Relaxed structures: amorphous Zn53Sn25Ga15In7 oxide

A learned potential made each cell by melting and quenching, and DFT then relaxed it at 0 K.

A cell of the glass, with its volume free (Ga7In3O60Sn11Zn23), relaxed in r2SCAN+rVV10:
104
Lattice="10.7964 0 0 0 10.7964 0 0 0 10.7964" pbc="T T T"
In 10.529 9.486 0.128
O 2.921 3.702 0.166
O 5.021 5.983 0.333
O 5.702 0.665 0.402
O 10.272 4.94 0.418
Sn 4.288 2.32 0.739
Zn 0.893 3.67 0.673
O 5.83 8.917 0.73
Zn 3.2 5.545 1.004
O 0.841 0.231 1.109
O 7.654 7.003 1.248
Zn 8.599 5.31 1.26
O 8.739 9.421 1.389
O 0.659 8.025 1.497
Zn 7.531 2.721 1.556
Zn 2.443 8.872 1.75
Sn 5.665 7.158 1.842
Zn 6.676 10.385 1.791
O 5.577 2.912 2.13
O 3.301 1.5 2.322
O 0.799 2.898 2.374
O 3.726 7.493 2.352
Ga 1.37 1.067 2.674
O 7.664 1.078 2.68
O 8.157 4.143 2.71
Ga 8.464 7.973 2.719
O 2.922 4.863 2.767
Zn 9.203 10.757 2.78
O 5.505 5.598 3.335
Zn 0.559 7.455 3.318
O 9.555 6.637 3.401
O 2.523 10.078 3.362
Zn 4.529 3.762 3.5
O 6.702 7.841 3.477
O 5.684 10.324 3.529
Ga 4.039 0.332 3.57
O 10.672 0.486 3.729
Sn 1.546 3.932 3.937
Zn 3.643 6.411 3.935
Ga 7.042 4.781 3.978
O 8.7 9.27 4.145
In 6.686 1.506 4.472
O 1.684 1.86 4.533
O 1.05 5.88 4.46
O 6.169 3.454 5.049
Ga 9.845 5.564 4.959
Sn 6.805 9.104 5.026
O 3.289 3.73 5.061
O 10.631 3.791 5.065
O 0.909 8.359 5.078
O 4.396 1.17 5.204
Zn 2.013 9.847 5.215
Sn 10.436 1.646 5.339
O 8.533 2.248 5.413
O 8.074 5.234 5.463
O 3.442 6.509 5.796
Zn 9.803 8.737 5.764
O 6.867 0.093 5.975
Ga 2.778 1.965 6.061
Sn 1.478 6.771 6.381
O 5.34 8.729 6.367
O 10.083 10.623 6.432
O 10.18 6.74 6.488
O 2.626 0.058 6.701
Sn 7.759 3.602 6.743
In 4.217 4.762 6.691
O 7.969 8.475 6.68
Zn 4.766 10.593 6.681
O 0.795 1.996 6.957
Zn 8.344 10.763 7.33
O 3.308 3.023 7.54
O 1.57 5.101 7.511
O 6.155 4.478 7.578
Zn 0.237 3.7 7.655
Zn 0.893 10.784 7.651
O 1.915 8.074 7.836
O 7.787 1.898 7.921
Ga 6.491 8.449 7.922
O 9.206 4.418 7.97
Zn 9.041 6.597 8.145
O 5.211 0.39 8.544
O 4.133 5.668 8.665
Zn 4.1 1.943 8.75
O 7.131 6.925 8.888
O 4.844 8.51 8.93
O 7.458 9.942 9.072
Zn 2.37 4.384 9.167
Sn 3.163 7.426 9.206
O 0.13 10.663 9.321
Sn 6.026 5.157 9.528
Sn 6.932 1.241 9.577
O 0.581 3.009 9.624
O 9.717 7.744 9.804
O 5.457 2.944 9.871
Zn 9.274 3.556 9.878
Zn 1.181 1.224 10.219
Sn 4.553 10.036 10.225
O 3.237 0.978 10.271
O 2.041 6.197 10.337
Zn 7.823 8.25 10.423
O 7.626 4.551 10.476
O 2.921 8.941 10.633
O 8.37 1.936 10.761
Zn 0.198 6.644 10.794

A cell of the glass, with its volume free (Ga7In3O58Sn10Zn23), relaxed in r2SCAN+rVV10:
101
Lattice="10.8161 0 0 0 10.8161 0 0 0 10.8161" pbc="T T T"
O 4.757 2.495 0.132
Zn 8.374 4.592 0.225
Ga 0.941 6.956 0.329
Sn 6.82 1.882 0.535
O 3.773 10.23 0.612
O 10.193 7.812 0.7
O 8.58 0.72 0.784
Sn 3.851 8.151 0.848
Zn 9.754 2.324 0.932
O 7.081 5.859 0.937
Sn 9.552 9.736 0.895
O 2.33 4.03 0.973
O 10.181 4.587 1.014
O 4.165 6.106 1.026
Zn 1.844 10.55 1.146
Ga 3.252 2.427 1.368
O 7.872 3.128 1.781
O 1.573 6.619 1.997
O 5.868 1.178 2.201
O 0.35 9.876 2.338
O 2.738 1.045 2.526
Sn 3.035 5.259 2.541
O 8.404 9.284 2.5
Zn 4.304 10.567 2.642
O 10.576 2.253 2.716
O 4.135 3.461 2.745
Zn 6.519 5.443 2.657
O 3.435 8.59 2.74
Sn 10.519 4.508 2.937
Zn 0.512 7.973 2.997
Zn 7.112 10.583 3.034
O 9.952 6.453 3.429
Zn 8.718 2.405 3.478
Zn 0.294 0.547 3.615
Ga 5.647 2.514 3.555
O 1.523 4.54 3.727
O 5.601 9.661 3.738
O 6.388 6.985 3.844
Ga 4.788 7.977 3.998
O 6.387 4.131 4.085
O 3.928 6.174 4.069
In 8.16 7.983 4.101
O 7.504 1.224 4.292
Zn 2.891 1.65 4.363
O 9.368 3.981 4.49
O 4.717 1.67 4.883
O 1.829 10.728 4.904
O 0.531 7.938 4.987
Zn 5.114 5.188 5.317
Ga 10.332 6.37 5.303
O 10.102 1.058 5.45
O 8.599 9.498 5.509
Zn 7.797 4.152 5.561
Zn 1.972 4.465 5.591
O 8.584 6.65 5.705
O 1.982 2.501 5.837
O 4.17 8.343 5.765
In 2.182 8.736 5.832
Sn 8.18 0.605 6.106
Sn 0.96 0.864 6.479
O 3.676 4.618 6.502
O 0.484 5.355 6.495
Zn 5.419 1.457 6.582
O 7.323 2.436 6.717
O 6.567 5.109 6.759
Zn 9.896 9.136 6.914
O 6.382 10.635 7.089
Zn 5.069 9.139 7.213
O 0.965 9.783 7.308
Zn 7.702 6.677 7.367
Zn 2.914 3.039 7.681
O 2.313 7.357 7.697
O 10.046 7.564 7.945
O 8.952 10.748 7.915
Zn 3.547 5.854 7.991
Ga 0.703 6.441 7.977
O 1.611 1.524 8.189
O 4.648 2.186 8.222
O 6.557 8.135 8.217
In 6.332 3.687 8.281
O 3.772 10.103 8.442
Zn 2.119 9.104 8.821
Sn 7.333 9.982 8.854
O 2.52 4.413 9.026
O 5.142 5.421 9.191
O 8.036 5.985 9.251
O 0.373 5.933 9.723
Sn 4.183 0.754 9.767
Ga 0.754 1.202 9.755
Zn 9.383 7.323 9.771
O 6.218 0.429 9.974
O 7.403 3.214 9.953
O 10.546 2.638 10.052
Sn 6.39 6.748 10.101
O 8.324 8.981 10.226
Zn 0.943 4.114 10.281
Zn 3.887 4.52 10.47
O 2.244 8.096 10.474
O 0.358 10.402 10.517
O 2.422 1.445 10.652
O 5.54 8.369 10.711

A cell of the glass, with its volume free (Ga5In3O56Sn11Zn22), relaxed in r2SCAN+rVV10:
97
Lattice="10.5898 0 0 0 10.5898 0 0 0 10.5898" pbc="T T T"
O 5.494 6.579 0.113
O 3.576 9.103 0.124
Sn 9.338 5.402 0.167
In 0.723 2.378 0.304
O 6.32 9.049 0.457
Zn 5.069 2.316 0.708
O 9.439 3.251 0.7
Zn 6.157 4.855 0.688
O 9.118 10.576 0.915
Zn 2.231 5.607 1.065
O 1.998 3.73 1.312
O 0.271 5.978 1.322
O 0.639 8.952 1.285
Sn 4.735 8 1.376
Zn 2.927 10.443 1.388
Zn 7.73 9.429 1.731
O 7.987 5.43 1.805
O 1.463 1.067 1.865
Zn 8.051 3.44 2.085
O 6.088 3.498 2.086
O 4.145 1.399 2.162
O 3.503 6.56 2.208
Ga 10.585 7.522 2.269
Zn 10.566 10.517 2.316
O 8.834 8.037 2.726
O 4.021 9.329 2.815
In 2.61 2.634 2.876
O 6.029 7.469 2.913
O 7.133 10.356 3.354
Zn 5.251 0.587 3.467
Sn 7.721 6.529 3.452
O 8.904 2.819 3.652
Zn 4.318 5.863 3.808
O 1.022 7.499 3.758
Zn 2.702 8.348 3.876
Zn 5.652 3.465 4.009
O 10.098 0.105 4.163
Zn 6.009 8.854 4.249
O 3.673 3.95 4.338
O 9.289 5.732 4.415
Sn 8.288 1.049 4.495
O 6.275 5.305 4.547
O 6.352 1.847 4.733
O 1.808 1.956 4.655
Ga 1.053 0.397 5.187
Sn 9.55 3.914 5.268
Zn 0.065 6.875 5.265
O 3.901 7.217 5.253
O 5.014 10.14 5.311
O 2.183 9.519 5.437
O 7.103 7.692 5.465
O 0.818 4.323 5.66
Ga 2.428 3.353 5.794
O 9.17 2.128 6.08
O 7.974 0.008 6.26
Zn 6.039 0.828 6.509
Sn 6.661 5.945 6.492
O 8.235 4.692 6.657
Ga 3.016 6.308 6.659
O 9.648 8.039 6.662
Sn 4.115 9.07 6.728
O 1.31 6.881 6.773
O 3.245 1.994 6.94
O 0.552 0.444 7.032
Zn 0.971 8.903 7.05
O 2.996 4.546 7.234
Sn 7.836 8.818 7.172
Ga 9.354 0.874 7.535
O 6.15 2.272 7.716
O 5.542 4.892 7.72
O 5.851 9.681 7.794
O 4.004 7.376 7.857
O 2.761 9.694 8.022
Zn 10.226 6.819 8.121
O 7.204 7.151 8.055
Sn 4.4 3.001 8.318
In 7.684 3.55 8.328
Sn 2.132 0.96 8.456
O 8.831 9.913 8.628
O 9.062 2.113 8.835
Zn 1.563 4.734 8.755
O 10.275 5.147 8.98
O 0.703 8.28 8.964
O 1.673 2.837 9.075
Zn 4.497 5.837 9.211
O 3.942 1.238 9.437
Zn 2.571 8.035 9.455
Zn 5.521 10.448 9.704
O 0.738 0.435 9.836
O 2.609 6.059 9.774
O 7.587 4.862 9.887
Zn 7.081 7.488 9.99
O 4.69 3.891 10.07
Sn 10.128 9.33 10.167
O 8.991 7.502 10.33
Zn 8.338 1.51 10.526
O 6.497 1.305 10.563

A cell of the glass, with its volume free (Ga7In3O60Sn11Zn23), relaxed in r2SCAN+rVV10:
104
Lattice="10.8119 0 0 0 10.8119 0 0 0 10.8119" pbc="T T T"
O 3.554 10.429 0.083
Zn 4.585 8.844 0.231
O 1.077 6.442 0.437
O 8.673 0.682 0.503
O 10.466 3.071 0.456
O 6.244 9.796 0.452
Zn 4.238 1.392 0.556
O 7.652 3.416 0.63
Sn 4.036 5.227 0.707
O 0.877 0.378 0.863
O 4.825 3.315 0.883
Ga 7.693 5.67 1.139
In 1.471 2.669 1.337
Ga 8.955 2.312 1.382
O 10.176 8.568 1.511
O 9.583 5.34 1.643
O 2.46 4.467 1.694
Ga 0.861 7.56 1.917
O 7.292 7.325 1.955
O 2.957 1.514 2.146
Zn 6.2 3.107 2.247
Zn 6.241 10.216 2.299
O 2.195 8.739 2.399
O 4.303 6.111 2.474
O 6.708 4.895 2.646
Zn 8.623 8.565 2.611
Sn 1.777 10.683 2.623
O 5.858 1.345 2.843
Ga 5.913 6.862 3.101
O 8.741 2.483 3.214
Ga 10.439 5.043 3.255
O 1.061 6.249 3.266
O 0.548 3.412 3.42
O 5.228 8.665 3.371
Sn 2.835 5.205 3.613
O 7.695 10.048 3.574
O 0.113 0.292 3.706
Zn 4.16 1.492 3.876
Zn 3.397 8.603 4.141
O 3.025 10.756 4.222
Zn 7.599 4.225 4.252
O 9.669 8.037 4.297
Zn 7.214 1.294 4.408
O 9.086 5.376 4.408
O 3.539 3.498 4.469
Sn 10.326 2.075 4.663
O 6.536 6.468 4.849
O 3.464 6.591 4.908
Zn 6.161 9.475 4.977
Zn 9.188 9.941 5.008
O 5.551 0.573 5.428
Sn 8.394 6.976 5.433
O 1.952 8.772 5.448
O 6.839 3.065 5.526
O 8.822 1.001 5.572
Zn 0.366 7.791 5.586
Zn 1.263 10.563 5.628
O 1.058 1.605 5.905
Zn 2.49 2.79 5.906
O 0.816 5.949 5.947
Zn 5.16 6.985 6.114
O 7.69 8.775 6.084
O 9.773 3.398 6.176
O 4.685 8.953 6.354
O 10.491 9.581 6.487
Zn 5.44 3.693 6.643
Zn 2.628 5.794 6.634
Zn 8.146 2.544 6.975
O 4.507 5.305 6.998
O 9.004 6.132 7.117
Zn 2.846 8.746 7.113
Sn 4.713 0.19 7.17
O 4.096 2.253 7.349
Sn 10.652 4.844 7.275
O 1.831 3.95 7.433
Zn 9.601 10.63 7.767
O 2.893 10.552 7.93
O 6.398 7.062 7.993
Zn 7.288 8.737 7.986
O 2.846 7.165 8.15
O 6.808 3.945 8.261
O 6.063 10.243 8.391
O 8.364 1.326 8.498
Zn 7.748 5.715 8.53
Ga 2.972 3.144 8.646
O 9.837 3.965 8.921
O 0.445 6.061 8.886
In 4.716 6.34 8.855
O 0.109 0.518 9.128
O 8.57 9.543 9.289
Zn 9.986 2.151 9.411
O 3.865 4.483 9.573
Ga 1.709 7.256 9.651
Sn 1.978 0.049 9.767
Sn 7.205 0.197 9.896
O 1.137 8.993 9.868
O 5.734 1.583 9.996
O 2.447 2.078 10.055
Sn 6.167 3.519 10.082
O 8.504 6.054 10.268
Sn 10.304 5.239 10.519
O 3.728 7.146 10.632
O 5.959 5.51 10.712
In 10.121 9.896 10.75

A cell of the glass, with its volume free (Ga7In3O60Sn11Zn23), relaxed in r2SCAN+rVV10:
104
Lattice="10.908 0 0 0 10.908 0 0 0 10.908" pbc="T T T"
O 0.234 4.124 0.087
O 1.207 7.001 0.092
O 6.248 10.363 0.135
O 5.431 4.792 0.389
Ga 10.643 5.94 0.443
O 7.161 7.277 0.5
O 1.757 1.753 0.648
O 3.321 9.665 0.669
Ga 9.802 0.565 0.905
Zn 3.756 5.961 0.872
Sn 4.804 3.07 1.33
O 9.848 7.426 1.323
O 0.202 10.184 1.322
O 8.043 0.989 1.485
O 3.092 4.152 1.592
Zn 1.988 10.861 1.572
O 8.391 5.173 1.741
O 4.132 1.242 1.758
Sn 1.168 3.311 1.784
O 10.35 2.093 2.035
Zn 8.259 2.87 2.082
Zn 6.984 10.47 2.185
O 0.449 5.223 2.401
O 3.526 7.03 2.412
Sn 8.031 7.342 2.363
Zn 3.957 8.949 2.429
O 6.337 3.08 2.597
Zn 10.429 9.115 2.794
O 8.438 9.265 2.987
Zn 1.769 6.651 3.067
Ga 9.653 5.06 3.166
O 6.293 7.402 3.238
O 5.433 10.076 3.198
O 2.648 10.321 3.351
Zn 4.164 0.599 3.661
O 1.368 2.874 3.753
Zn 4.788 6.329 3.784
Zn 10.579 1.579 3.918
O 9.065 3.519 3.889
O 0.656 7.964 3.866
O 9.01 6.557 3.951
Ga 5.994 3.198 4.41
O 10.579 10.57 4.438
O 4.456 2.19 4.613
Zn 6.005 8.795 4.583
Zn 1.48 9.654 4.663
O 5.431 4.887 4.787
O 2.388 5.768 4.869
Ga 1.447 4.18 5.038
O 4.306 7.906 5.031
Zn 10.494 6.906 5.145
Zn 8.996 9.661 5.113
O 10.736 4.979 5.63
O 7.289 2.785 5.676
O 10.321 2.193 5.781
O 7.226 9.605 5.831
Sn 9.016 3.814 5.966
Sn 3.101 7.026 6.299
O 1.885 8.697 6.335
O 9.764 8.181 6.394
Zn 6.117 5.212 6.545
In 3.96 2.155 6.616
O 2.103 3.302 6.555
O 8.051 5.54 6.577
O 2.425 0.6 6.652
O 5.448 0.803 6.98
Sn 0.733 1.534 7.025
O 4.597 6.227 7.393
Zn 6.895 2.205 7.535
O 5.347 3.508 7.563
Sn 0.331 8.78 7.636
Sn 6.398 10.105 7.572
O 10.7 10.748 7.658
O 8.834 3.158 7.921
O 1.794 6.433 7.887
Zn 3.052 10.217 8.022
Zn 1.737 4.522 8.081
In 8.58 6.854 8.095
O 4.696 9.252 8.231
O 7.499 0.592 8.623
O 7.214 8.459 8.55
O 0.696 2.742 8.668
Zn 5.387 7.503 8.824
Zn 9.326 0.044 8.985
O 10.152 7.904 9.034
O 1.784 9.049 9.038
In 4.767 4.72 9.141
O 6.656 5.806 9.052
O 3.192 0.815 9.343
O 2.919 3.895 9.496
Ga 2.258 7.332 9.56
Sn 9.715 3.372 9.701
Ga 2.157 2.259 9.858
O 9.307 5.5 9.873
O 3.933 6.7 9.993
O 9.912 1.463 10.187
Zn 7.205 1.346 10.548
O 5.345 2.095 10.52
Zn 7.479 8.942 10.472
O 9.108 9.939 10.636
O 7.948 3.307 10.766
Sn 4.427 0.233 10.877
Sn 7.408 5.313 10.865
Zn 10.65 8.683 10.857

A cell of the glass, with its volume free (Ga5In3O57Sn11Zn23), relaxed in r2SCAN+rVV10:
99
Lattice="10.7036 0 0 0 10.7036 0 0 0 10.7036" pbc="T T T"
O 2.697 0.645 0.147
Zn 6.467 8.702 0.06
Zn 9.54 1.797 0.189
O 9.424 8.047 0.261
Zn 2.93 8.667 0.331
O 10.205 0.043 0.593
O 5.26 1.162 0.614
Sn 3.276 5.419 0.618
Zn 6.387 4.374 0.846
O 6.707 6.957 0.82
Zn 0.539 7.313 0.779
O 7.93 2.444 1.093
Zn 3.642 2.221 1.229
Sn 8.567 6.308 1.241
O 7.198 9.966 1.331
Zn 1.249 0.117 1.448
Zn 0.572 3.993 1.403
O 3.654 7.321 1.676
O 1.388 8.831 1.67
Sn 9.112 9.528 1.699
O 4.831 4.92 1.799
O 10.425 5.803 1.859
Ga 6.043 0.516 2.182
O 2.158 4.7 2.333
O 7.586 4.885 2.332
Zn 5.488 6.764 2.322
O 1.757 1.55 2.611
O 8.78 7.78 2.737
O 4.414 2.355 3.014
Sn 8.169 3.063 2.985
O 10.157 3.271 3.008
O 4.707 10.26 3.122
In 2.61 8.181 3.315
Zn 3.749 4.148 3.401
O 7.087 1.375 3.45
O 9.44 10.367 3.486
Zn 0.571 5.443 3.608
Sn 3.274 0.938 3.86
O 6.208 7.479 3.953
Zn 0.55 2.227 4.142
O 2.031 10.054 4.073
O 1.688 6.765 4.505
Sn 8.125 7.872 4.602
Zn 5.359 9.157 4.645
Zn 8.152 0.499 4.802
O 4.293 5.285 4.799
O 7.836 3.478 4.915
In 0.222 10.006 5.009
O 2.273 2.462 5.086
O 3.743 8.208 5.168
O 10.447 5.162 5.418
Zn 5.964 5.977 5.426
O 9.873 8.296 5.39
O 7.169 9.465 5.519
O 10.156 1.19 5.58
O 4.084 0.572 5.709
O 7.845 6.28 5.712
Ga 3.259 6.467 5.774
Ga 8.727 4.642 6.079
Zn 0.338 6.996 6.144
Zn 6.633 2.785 6.331
O 7.57 1.12 6.639
Zn 3.286 9.612 6.554
O 1.373 9.492 6.737
Sn 3.334 2.123 6.769
Zn 0.853 4.303 6.841
O 4.891 3.272 6.912
O 1.937 6.063 7.058
O 4.888 6.466 7.104
O 9.788 3.538 7.332
O 7.279 4.413 7.393
O 5.002 9.241 7.417
Sn 9.495 1.512 7.524
Sn 6.976 9.973 7.578
O 2.039 3.218 7.854
O 9.099 10.142 7.897
O 10.413 7.535 8.136
In 5.293 4.749 8.343
Sn 0.3 9.51 8.432
O 3.416 1.062 8.485
O 0.506 0.872 8.556
Ga 5.044 7.737 8.566
Zn 1.585 6.806 8.773
O 7.012 8.195 8.779
Zn 8.334 4.028 9.038
O 6.227 0.347 9.065
Zn 8.739 7.246 9.062
O 8.573 2.075 9.211
O 1.792 8.685 9.454
Sn 1.906 2.109 9.569
O 4.374 6.213 9.643
Ga 4.47 0.198 9.801
O 6.299 3.728 9.823
O 8.765 5.571 10.053
O 4.606 9.034 10.122
Zn 6.807 1.85 10.152
O 3.208 3.479 10.528
O 1.58 6.031 10.495
O 0.406 2.868 10.625
